Relaxed structures from a DFT study of the C11b MoSi2(110) / 7.1 C atoms per nm² / C11b MoSi2(110) junction

They can include metastable forms and reference structures, such as a clean host or a free molecule. Learned potentials proposed many of the starting structures, and made any amorphous part.

One of the parted halves (4 C, 23 Mo and 46 Si atoms), relaxed in r2SCAN with the first 24 atoms held:
73
Lattice="9.0347 0 0 4.4961 7.8366 0 0 0 36" pbc="T T F"
Si 1.135 0.67 24.605
Si 5.653 0.67 24.605
Mo 3.404 1.984 24.605
Mo 7.921 1.984 24.605
Si 5.672 3.297 24.605
Si 10.19 3.297 24.605
Si 3.384 4.588 24.605
Si 7.901 4.588 24.605
Mo 5.652 5.902 24.605
Mo 10.169 5.902 24.605
Si 7.92 7.216 24.605
Si 12.438 7.216 24.605
Mo 0.021 0.025 26.869
Mo 4.539 0.025 26.869
Si 2.29 1.338 26.869
Si 6.807 1.338 26.869
Si 4.518 2.629 26.869
Si 9.036 2.629 26.869
Mo 2.269 3.943 26.869
Mo 6.787 3.943 26.869
Si 4.538 5.257 26.869
Si 9.055 5.257 26.869
Si 6.766 6.547 26.869
Si 11.284 6.547 26.869
C 5.464 1.448 14.961
C 5.736 2.694 15.167
C 4.991 0.218 15.358
C 6.396 3.899 15.357
Si 10.313 3.283 15.517
Si 3.376 4.53 15.541
Si 8.165 4.341 15.647
Mo 5.626 5.878 15.646
Si 12.502 7.032 15.574
Si 7.885 7.064 15.581
Si 1.225 0.619 15.658
Mo 3.48 1.952 15.704
Mo 10.196 5.985 15.654
Si 9.001 2.613 17.679
Mo 4.541 0.008 17.829
Mo 9.048 0.036 17.845
Si 2.277 1.337 17.846
Si 4.531 2.62 17.831
Mo 6.789 3.949 17.812
Mo 11.278 3.929 17.831
Si 4.505 5.237 17.787
Si 9.063 5.278 17.825
Si 6.762 6.553 17.81
Si 11.287 6.58 17.797
Si 6.818 1.345 17.891
Si 1.13 0.681 20.085
Si 5.653 0.668 20.08
Mo 3.406 1.986 20.084
Mo 7.914 1.984 20.1
Si 5.674 3.299 20.081
Si 10.171 3.291 20.058
Si 3.383 4.59 20.071
Si 7.909 4.584 20.062
Mo 5.65 5.9 20.066
Mo 10.171 5.9 20.092
Si 7.917 7.217 20.065
Si 12.427 7.212 20.087
Mo 0.023 0.021 22.346
Mo 4.537 0.024 22.346
Si 2.287 1.337 22.341
Si 6.805 1.339 22.333
Si 4.521 2.632 22.344
Si 9.039 2.632 22.349
Mo 2.268 3.941 22.344
Mo 6.784 3.948 22.345
Si 4.534 5.254 22.337
Si 9.05 5.255 22.339
Si 6.768 6.548 22.337
Si 11.284 6.547 22.345

One of the parted halves (5 C, 19 Mo and 38 Si atoms), relaxed in r2SCAN with the first 24 atoms held:
62
Lattice="9.0347 0 0 4.4961 7.8366 0 0 0 36" pbc="T T F"
Si 1.114 0.645 6.5
Si 5.632 0.645 6.5
Mo 3.383 1.959 6.5
Mo 7.9 1.959 6.5
Si 5.651 3.273 6.5
Si 10.168 3.273 6.5
Si 3.362 4.564 6.5
Si 7.88 4.564 6.5
Mo 5.631 5.877 6.5
Mo 10.148 5.877 6.5
Si 7.899 7.191 6.5
Si 12.417 7.191 6.5
Mo 0 0 8.764
Mo 4.517 0 8.764
Si 2.268 1.314 8.764
Si 6.786 1.314 8.764
Si 4.497 2.604 8.764
Si 9.014 2.604 8.764
Mo 2.248 3.918 8.764
Mo 6.765 3.918 8.764
Si 4.516 5.232 8.764
Si 9.034 5.232 8.764
Si 6.745 6.523 8.764
Si 11.262 6.523 8.764
Si 5.635 0.647 11.028
Si 1.115 0.651 11.026
Mo 3.383 1.96 11.029
Mo 7.903 1.964 11.009
Si 5.653 3.273 11.023
Si 10.161 3.268 11.043
Si 3.355 4.557 11.039
Si 7.891 4.564 11.032
Mo 5.631 5.874 11.035
Mo 10.152 5.878 11.016
Si 7.902 7.196 11.036
Si 12.407 7.189 11.023
Si 6.811 1.328 13.224
Mo 9.022 0.01 13.275
Si 2.237 1.308 13.321
Si 4.523 2.596 13.259
Si 8.982 2.589 13.316
Mo 6.779 3.923 13.295
Mo 11.256 3.905 13.301
Si 4.487 5.204 13.283
Si 9.046 5.232 13.288
Si 6.741 6.536 13.253
Si 11.263 6.546 13.307
Mo 9.013 7.833 13.28
Mo 5.614 5.809 15.404
Mo 3.413 1.891 15.461
Si 3.4 4.56 15.526
Si 7.961 4.638 15.505
Mo 10.177 5.977 15.462
Si 12.461 7.032 15.534
Si 7.794 7.124 15.461
Si 1.083 0.484 15.602
C 4.948 0.196 15.731
C 6.329 3.837 15.715
Si 10.332 3.555 15.842
C 5.665 2.647 15.959
C 5.446 1.396 16.159
C 1.577 1.942 16.494

One of the parted halves (4 C, 19 Mo and 38 Si atoms), relaxed in r2SCAN with the first 24 atoms held:
61
Lattice="9.0347 0 0 4.4961 7.8366 0 0 0 36" pbc="T T F"
Si 1.114 0.645 6.5
Si 5.632 0.645 6.5
Mo 3.383 1.959 6.5
Mo 7.9 1.959 6.5
Si 5.651 3.273 6.5
Si 10.168 3.273 6.5
Si 3.362 4.564 6.5
Si 7.88 4.564 6.5
Mo 5.631 5.877 6.5
Mo 10.148 5.877 6.5
Si 7.899 7.191 6.5
Si 12.417 7.191 6.5
Mo 0 0 8.764
Mo 4.517 0 8.764
Si 2.268 1.314 8.764
Si 6.786 1.314 8.764
Si 4.497 2.604 8.764
Si 9.014 2.604 8.764
Mo 2.248 3.918 8.764
Mo 6.765 3.918 8.764
Si 4.516 5.232 8.764
Si 9.034 5.232 8.764
Si 6.745 6.523 8.764
Si 11.262 6.523 8.764
Si 5.636 0.642 11.012
Si 1.119 0.655 11.028
Mo 3.383 1.974 11.011
Mo 7.897 1.962 11.001
Si 5.651 3.273 11.032
Si 3.365 4.561 11.038
Si 7.889 4.562 11.039
Mo 5.63 5.871 11.036
Mo 10.157 5.863 11.003
Si 12.406 7.185 11.029
Si 10.154 3.266 11.058
Si 7.898 7.192 11.05
Si 6.798 1.31 13.217
Mo 8.996 7.808 13.205
Mo 9.029 0.015 13.257
Si 2.281 1.313 13.295
Si 4.542 2.574 13.291
Mo 6.765 3.928 13.307
Mo 11.26 3.903 13.288
Si 4.474 5.215 13.312
Si 9.018 5.24 13.287
Si 6.746 6.546 13.311
Si 11.253 6.542 13.328
Si 8.98 2.585 13.378
Mo 5.571 5.892 15.436
Si 1.251 0.65 15.498
Mo 3.605 1.943 15.456
Si 7.935 4.655 15.496
Mo 10.136 5.945 15.477
Si 7.931 7.229 15.499
Si 12.403 7.252 15.532
Si 10.349 3.293 15.613
C 6.261 3.868 15.633
Si 3.347 4.617 15.594
C 5.594 2.631 15.873
C 5.588 1.294 16.035
C 6.211 0.025 16.081

One of the parted halves (1 C, 20 Mo and 40 Si atoms), relaxed in r2SCAN with the first 24 atoms held:
61
Lattice="9.0347 0 0 4.4961 7.8366 0 0 0 36" pbc="T T F"
Si 1.135 0.67 24.605
Si 5.653 0.67 24.605
Mo 3.404 1.984 24.605
Mo 7.921 1.984 24.605
Si 5.672 3.297 24.605
Si 10.19 3.297 24.605
Si 3.384 4.588 24.605
Si 7.901 4.588 24.605
Mo 5.652 5.902 24.605
Mo 10.169 5.902 24.605
Si 7.92 7.216 24.605
Si 12.438 7.216 24.605
Mo 0.021 0.025 26.869
Mo 4.539 0.025 26.869
Si 2.29 1.338 26.869
Si 6.807 1.338 26.869
Si 4.518 2.629 26.869
Si 9.036 2.629 26.869
Mo 2.269 3.943 26.869
Mo 6.787 3.943 26.869
Si 4.538 5.257 26.869
Si 9.055 5.257 26.869
Si 6.766 6.547 26.869
Si 11.284 6.547 26.869
C 7.911 5.902 16.938
Si 9.28 5.107 17.743
Si 6.541 6.697 17.744
Si 2.276 1.373 17.83
Si 6.76 1.393 17.841
Si 4.566 2.575 17.841
Si 9.05 2.594 17.83
Si 4.505 5.291 17.807
Si 11.317 6.513 17.806
Mo 8.984 0.058 17.938
Mo 2.342 3.91 17.938
Mo 6.846 3.995 17.885
Mo 8.976 7.809 17.884
Si 5.65 0.662 20.049
Si 5.675 3.306 20.049
Si 7.907 4.591 20.043
Si 7.915 7.213 20.043
Si 1.13 0.678 20.074
Mo 3.413 1.98 20.112
Mo 7.912 1.988 20.112
Si 10.195 3.29 20.073
Si 3.397 4.588 20.077
Mo 5.646 5.912 20.098
Mo 10.176 5.892 20.098
Si 12.424 7.216 20.077
Si 2.286 1.332 22.341
Si 6.796 1.335 22.335
Si 4.529 2.632 22.335
Si 9.04 2.635 22.341
Si 4.536 5.255 22.337
Si 9.049 5.253 22.333
Si 11.285 6.549 22.336
Si 6.772 6.55 22.333
Mo 0.02 0.025 22.357
Mo 4.536 0.021 22.353
Mo 2.271 3.942 22.357
Mo 6.79 3.946 22.353

One of the parted halves (1 C, 16 Mo and 32 Si atoms), relaxed in r2SCAN with the first 24 atoms held:
49
Lattice="9.0347 0 0 4.4961 7.8366 0 0 0 36" pbc="T T F"
Si 1.114 0.645 6.5
Si 5.632 0.645 6.5
Mo 3.383 1.959 6.5
Mo 7.9 1.959 6.5
Si 5.651 3.273 6.5
Si 10.168 3.273 6.5
Si 3.362 4.564 6.5
Si 7.88 4.564 6.5
Mo 5.631 5.877 6.5
Mo 10.148 5.877 6.5
Si 7.899 7.191 6.5
Si 12.417 7.191 6.5
Mo 0 0 8.764
Mo 4.517 0 8.764
Si 2.268 1.314 8.764
Si 6.786 1.314 8.764
Si 4.497 2.604 8.764
Si 9.014 2.604 8.764
Mo 2.248 3.918 8.764
Mo 6.765 3.918 8.764
Si 4.516 5.232 8.764
Si 9.034 5.232 8.764
Si 6.745 6.523 8.764
Si 11.262 6.523 8.764
Si 5.647 0.648 11.033
Mo 3.388 1.95 11.007
Mo 7.895 1.969 11.008
Si 5.636 3.271 11.032
Si 7.876 4.572 11.036
Mo 5.622 5.882 10.996
Mo 10.157 5.873 10.996
Si 7.904 7.183 11.035
Si 1.121 0.648 11.061
Si 10.162 3.271 11.062
Si 3.362 4.557 11.061
Si 12.417 7.198 11.06
Mo 0.059 0.054 13.221
Mo 11.223 3.864 13.222
Mo 6.693 3.953 13.168
Mo 9.086 7.803 13.168
Si 6.753 1.351 13.304
Si 4.529 2.568 13.303
Si 4.47 5.288 13.272
Si 9.019 5.268 13.28
Si 6.759 6.487 13.28
Si 11.308 6.467 13.27
Si 2.492 1.162 13.353
Si 8.788 2.755 13.361
C 1.125 1.959 14.161

One of the parted halves (4 C, 23 Mo and 46 Si atoms), relaxed in r2SCAN with the first 24 atoms held:
73
Lattice="9.0347 0 0 4.4961 7.8366 0 0 0 36" pbc="T T F"
Si 1.135 0.67 24.605
Si 5.653 0.67 24.605
Mo 3.404 1.984 24.605
Mo 7.921 1.984 24.605
Si 5.672 3.297 24.605
Si 10.19 3.297 24.605
Si 3.384 4.588 24.605
Si 7.901 4.588 24.605
Mo 5.652 5.902 24.605
Mo 10.169 5.902 24.605
Si 7.92 7.216 24.605
Si 12.438 7.216 24.605
Mo 0.021 0.025 26.869
Mo 4.539 0.025 26.869
Si 2.29 1.338 26.869
Si 6.807 1.338 26.869
Si 4.518 2.629 26.869
Si 9.036 2.629 26.869
Mo 2.269 3.943 26.869
Mo 6.787 3.943 26.869
Si 4.538 5.257 26.869
Si 9.055 5.257 26.869
Si 6.766 6.547 26.869
Si 11.284 6.547 26.869
C 5.47 1.447 14.956
C 5.74 2.694 15.163
C 4.997 0.216 15.35
C 6.398 3.9 15.353
Si 10.313 3.278 15.516
Si 3.378 4.527 15.54
Si 8.164 4.348 15.644
Mo 5.628 5.878 15.645
Si 12.503 7.029 15.574
Si 7.888 7.067 15.582
Si 1.224 0.625 15.656
Mo 3.486 1.952 15.704
Mo 10.197 5.982 15.652
Si 9.003 2.612 17.679
Mo 4.543 0.007 17.829
Mo 9.05 0.035 17.844
Si 2.279 1.336 17.845
Si 4.534 2.619 17.831
Mo 6.791 3.948 17.81
Mo 11.28 3.927 17.829
Si 4.507 5.236 17.785
Si 9.066 5.277 17.824
Si 6.764 6.552 17.81
Si 11.289 6.579 17.797
Si 6.821 1.344 17.89
Si 1.132 0.68 20.084
Si 5.654 0.668 20.079
Mo 3.408 1.986 20.084
Mo 7.915 1.984 20.1
Si 5.675 3.299 20.08
Si 10.172 3.29 20.057
Si 3.384 4.589 20.071
Si 7.91 4.583 20.062
Mo 5.651 5.899 20.065
Mo 10.173 5.9 20.092
Si 7.918 7.217 20.065
Si 12.429 7.211 20.087
Mo 0.024 0.021 22.346
Mo 4.538 0.024 22.345
Si 2.288 1.337 22.34
Si 6.806 1.338 22.333
Si 4.522 2.632 22.343
Si 9.039 2.632 22.349
Mo 2.269 3.941 22.344
Mo 6.785 3.948 22.345
Si 4.535 5.254 22.337
Si 9.051 5.255 22.339
Si 6.769 6.548 22.337
Si 11.285 6.547 22.344

One of the parted halves (5 C, 19 Mo and 38 Si atoms), relaxed in r2SCAN with the first 24 atoms held:
62
Lattice="9.0347 0 0 4.4961 7.8366 0 0 0 36" pbc="T T F"
Si 1.114 0.645 6.5
Si 5.632 0.645 6.5
Mo 3.383 1.959 6.5
Mo 7.9 1.959 6.5
Si 5.651 3.273 6.5
Si 10.168 3.273 6.5
Si 3.362 4.564 6.5
Si 7.88 4.564 6.5
Mo 5.631 5.877 6.5
Mo 10.148 5.877 6.5
Si 7.899 7.191 6.5
Si 12.417 7.191 6.5
Mo 0 0 8.764
Mo 4.517 0 8.764
Si 2.268 1.314 8.764
Si 6.786 1.314 8.764
Si 4.497 2.604 8.764
Si 9.014 2.604 8.764
Mo 2.248 3.918 8.764
Mo 6.765 3.918 8.764
Si 4.516 5.232 8.764
Si 9.034 5.232 8.764
Si 6.745 6.523 8.764
Si 11.262 6.523 8.764
Si 5.633 0.641 11.016
Si 1.117 0.655 11.03
Mo 3.379 1.971 11.021
Mo 7.898 1.964 11.003
Si 5.648 3.272 11.032
Si 3.367 4.561 11.04
Si 7.889 4.563 11.032
Mo 5.633 5.871 11.036
Mo 10.157 5.865 11.002
Si 12.409 7.183 11.023
Si 10.159 3.267 11.052
Si 7.899 7.192 11.05
Si 6.791 1.305 13.207
Mo 8.996 7.806 13.214
Mo 9.017 0.015 13.253
Si 2.275 1.304 13.3
Si 4.537 2.569 13.31
Si 8.974 2.602 13.345
Mo 6.763 3.916 13.305
Mo 11.269 3.908 13.294
Si 4.491 5.221 13.312
Si 9.029 5.242 13.277
Si 6.748 6.541 13.304
Si 11.267 6.542 13.32
Mo 5.681 5.928 15.447
Si 0.839 0.971 15.509
Mo 3.507 1.912 15.487
Si 3.445 4.574 15.548
Si 7.952 4.555 15.477
Mo 10.181 5.926 15.466
Si 8.048 7.069 15.513
Si 10.32 3.341 15.619
Si 12.395 7.277 15.571
C 6.215 3.866 15.651
C 5.529 2.624 15.854
C 5.553 1.288 16.033
C 6.151 0.029 16.094
C 2.171 0.051 16.292

One of the parted halves (20 Mo and 40 Si atoms), relaxed in r2SCAN with the first 24 atoms held:
60
Lattice="9.0347 0 0 4.4961 7.8366 0 0 0 36" pbc="T T F"
Si 1.135 0.67 24.605
Si 5.653 0.67 24.605
Mo 3.404 1.984 24.605
Mo 7.921 1.984 24.605
Si 5.672 3.297 24.605
Si 10.19 3.297 24.605
Si 3.384 4.588 24.605
Si 7.901 4.588 24.605
Mo 5.652 5.902 24.605
Mo 10.169 5.902 24.605
Si 7.92 7.216 24.605
Si 12.438 7.216 24.605
Mo 0.021 0.025 26.869
Mo 4.539 0.025 26.869
Si 2.29 1.338 26.869
Si 6.807 1.338 26.869
Si 4.518 2.629 26.869
Si 9.036 2.629 26.869
Mo 2.269 3.943 26.869
Mo 6.787 3.943 26.869
Si 4.538 5.257 26.869
Si 9.055 5.257 26.869
Si 6.766 6.547 26.869
Si 11.284 6.547 26.869
Si 2.3 1.348 17.823
Si 6.818 1.348 17.823
Si 4.504 2.624 17.823
Si 9.02 2.624 17.823
Si 4.548 5.266 17.823
Si 9.067 5.267 17.822
Si 6.751 6.542 17.822
Si 11.268 6.542 17.822
Mo 0.019 0.027 17.91
Mo 4.537 0.028 17.91
Mo 2.267 3.944 17.91
Mo 6.785 3.945 17.91
Si 1.131 0.67 20.058
Si 5.648 0.67 20.058
Mo 3.402 1.986 20.104
Mo 7.92 1.986 20.104
Si 5.674 3.301 20.059
Si 10.191 3.301 20.058
Si 3.379 4.588 20.059
Si 7.896 4.588 20.058
Mo 5.65 5.904 20.103
Mo 10.168 5.904 20.103
Si 7.922 7.22 20.058
Si 12.439 7.22 20.058
Si 2.282 1.335 22.338
Si 6.8 1.336 22.338
Si 4.524 2.634 22.338
Si 9.041 2.634 22.338
Si 4.531 5.254 22.338
Si 9.048 5.254 22.338
Si 6.772 6.552 22.338
Si 11.289 6.552 22.338
Mo 0.02 0.025 22.353
Mo 4.538 0.025 22.353
Mo 2.268 3.944 22.353
Mo 6.786 3.944 22.353
